Relaxed crystal structures

In2V2O7 (P-1), relaxed in r2SCAN+U:
{"group": "P-1", "cell": {"a": 5.562, "b": 7.181, "c": 7.943, "alpha": 85.5, "beta": 79.87, "gamma": 70.18}, "sites": [["In", "2i", 0.1839, 0.3439, 0.3432], ["In", "2i", 0.1906, 0.8432, 0.8441], ["V", "2i", 0.2465, 0.8249, 0.431], ["V", "2i", 0.2539, 0.3227, 0.921], ["O", "2i", 0.0655, 0.0785, 0.3521], ["O", "2i", 0.1008, 0.6358, 0.4253], ["O", "2i", 0.1058, 0.1344, 0.9304], ["O", "2i", 0.0811, 0.5727, 0.8502], ["O", "2i", 0.4329, 0.3014, 0.0936], ["O", "2i", 0.4413, 0.8024, 0.5958], ["O", "2i", 0.4984, 0.7539, 0.2495]]}
